Relaxed structures from a DFT study of F on O's site next to N on O's site in HfO2 (P21/c); on the O site with 4 Hf at a mean 2.20 Å and the O site with 3 Hf at a mean 2.08 Å

They can include metastable forms, forms that only their symmetry keeps from distorting, and reference structures, such as a clean host or a free molecule. Many lattices were held, and may come from another functional. Learned potentials proposed many of the starting structures, and made any amorphous part.

A supercell with the defect (1 F, 48 Hf, 1 N and 94 O atoms, charge -1, net moment 1 μB), relaxed in HSE06:
144
Lattice="-4.2489 10.3633 -5.2169 4.2489 10.3633 5.2169 11.0918 -5.1816 -5.2374" pbc="T T T"
Hf 7.65 5.334 -8.912
O 6.138 6.497 -7.896
O 6.644 3.855 -7.733
O 6.655 9.003 -7.733
O 8.491 6.094 -7.091
O 8.476 0.875 -7.041
O 3.35 6.044 -7.023
O 8.477 11.242 -7.028
Hf 5.088 10.126 -6.778
Hf 5.063 4.97 -6.737
Hf 7.306 2.375 -6.309
Hf 2.185 7.56 -6.309
Hf 7.301 7.551 -6.303
O 9.018 3.485 -6.055
O 9.028 -1.717 -6.045
O 3.899 3.46 -6.014
O -1.2 8.638 -6.032
O 3.91 8.632 -6.028
O 9.005 8.654 -5.994
O 10.841 1.276 -5.36
O 10.844 6.438 -5.35
N 10.96 -3.93 -5.298
O 5.742 1.254 -5.344
O 0.622 6.442 -5.34
O 5.732 6.429 -5.318
O 0.64 11.621 -5.339
O 5.749 11.602 -5.35
O 10.844 11.595 -5.336
O 6.215 3.922 -5.126
O 1.106 9.108 -5.11
O 6.216 9.092 -5.111
O 8.052 1.728 -4.439
O 2.933 6.896 -4.421
O 8.052 6.882 -4.431
F -2.064 12.081 -4.361
O 2.954 12.062 -4.439
O 8.039 12.07 -4.431
Hf 9.819 -2.437 -4.184
Hf 9.774 2.812 -4.16
Hf 4.647 13.172 -4.154
Hf 9.741 13.151 -4.153
Hf -0.304 13.326 -4.158
Hf 4.647 2.803 -4.136
Hf -0.47 7.997 -4.146
Hf 4.647 7.985 -4.136
Hf 9.762 7.983 -4.14
Hf 6.899 0.195 -3.71
Hf 11.996 0.206 -3.701
Hf 1.763 5.4 -3.697
Hf 6.866 5.387 -3.695
Hf 12.003 5.392 -3.704
Hf 1.758 10.593 -3.702
Hf 6.864 10.572 -3.705
Hf 11.98 10.577 -3.712
Hf 6.872 15.761 -3.705
O -1.631 9.535 -3.455
O 8.609 -0.875 -3.445
O 3.46 4.292 -3.393
O 8.594 4.311 -3.433
O 3.47 9.484 -3.413
O 8.584 9.485 -3.41
O 3.478 14.664 -3.424
O 8.584 14.665 -3.408
O 5.315 1.324 -2.739
O 10.425 1.335 -2.745
O 0.194 6.52 -2.729
O 5.308 6.515 -2.723
O 10.428 6.514 -2.732
O 0.219 11.736 -2.722
O 5.307 11.695 -2.737
O 10.418 11.702 -2.73
O 5.305 16.879 -2.734
O 5.787 -1.338 -2.506
O 0.656 3.848 -2.513
O 5.785 3.841 -2.533
O 10.904 3.846 -2.519
O 0.659 9.038 -2.503
O 5.782 9.029 -2.502
O 10.898 9.031 -2.506
O 0.715 14.241 -2.466
O 5.789 14.208 -2.507
O 7.635 0.844 -1.837
O 2.509 0.886 -1.789
O 7.623 6.046 -1.818
O 2.498 6.052 -1.807
O 12.734 6.054 -1.82
O 2.512 11.238 -1.814
O 7.615 11.239 -1.82
O 2.499 16.423 -1.818
Hf 4.205 15.332 -1.551
Hf 4.221 -0.207 -1.528
Hf -0.901 4.975 -1.521
Hf 4.218 4.962 -1.496
Hf 9.337 4.961 -1.542
Hf 4.216 10.146 -1.53
Hf 9.329 10.147 -1.533
Hf -0.897 10.174 -1.549
Hf -0.914 15.319 -1.515
Hf 1.279 2.388 -1.135
Hf 6.458 2.358 -1.121
Hf 11.55 2.377 -1.1
Hf 6.442 7.549 -1.09
Hf 1.325 7.56 -1.086
Hf 11.563 7.554 -1.093
Hf 1.324 12.731 -1.085
Hf 6.434 12.738 -1.094
Hf 1.322 17.911 -1.087
O 8.212 3.419 -0.848
O 3.057 3.45 -0.761
O 13.265 3.472 -0.805
O 3.037 8.65 -0.802
O 8.155 8.651 -0.808
O 3.043 13.826 -0.81
O 9.986 6.436 -0.125
O 4.873 6.481 -0.128
O 4.872 11.626 -0.129
O 5.554 3.897 0.027
O 10.48 3.928 0.102
O 0.269 3.959 0.094
O 0.242 9.112 0.109
O 5.349 9.121 0.114
O 10.466 9.1 0.099
O 0.236 14.275 0.123
O 5.352 14.294 0.103
O 0.238 19.393 0.137
O 2.071 6.892 0.799
O 7.174 6.916 0.792
O 12.298 6.897 0.79
O 2.069 12.084 0.798
O 7.179 12.078 0.795
O 2.069 17.263 0.805
Hf 3.78 7.998 1.092
Hf 8.888 7.986 1.073
Hf 3.78 13.179 1.064
Hf 5.964 5.395 1.506
Hf 6.009 10.577 1.524
O 2.621 9.502 1.806
O 7.729 9.502 1.804
O 2.607 14.68 1.802
O 2.542 4.243 1.885
O 4.41 6.533 2.512
O 4.45 11.71 2.467
O 4.933 9.044 2.736
Hf 3.385 10.177 3.745
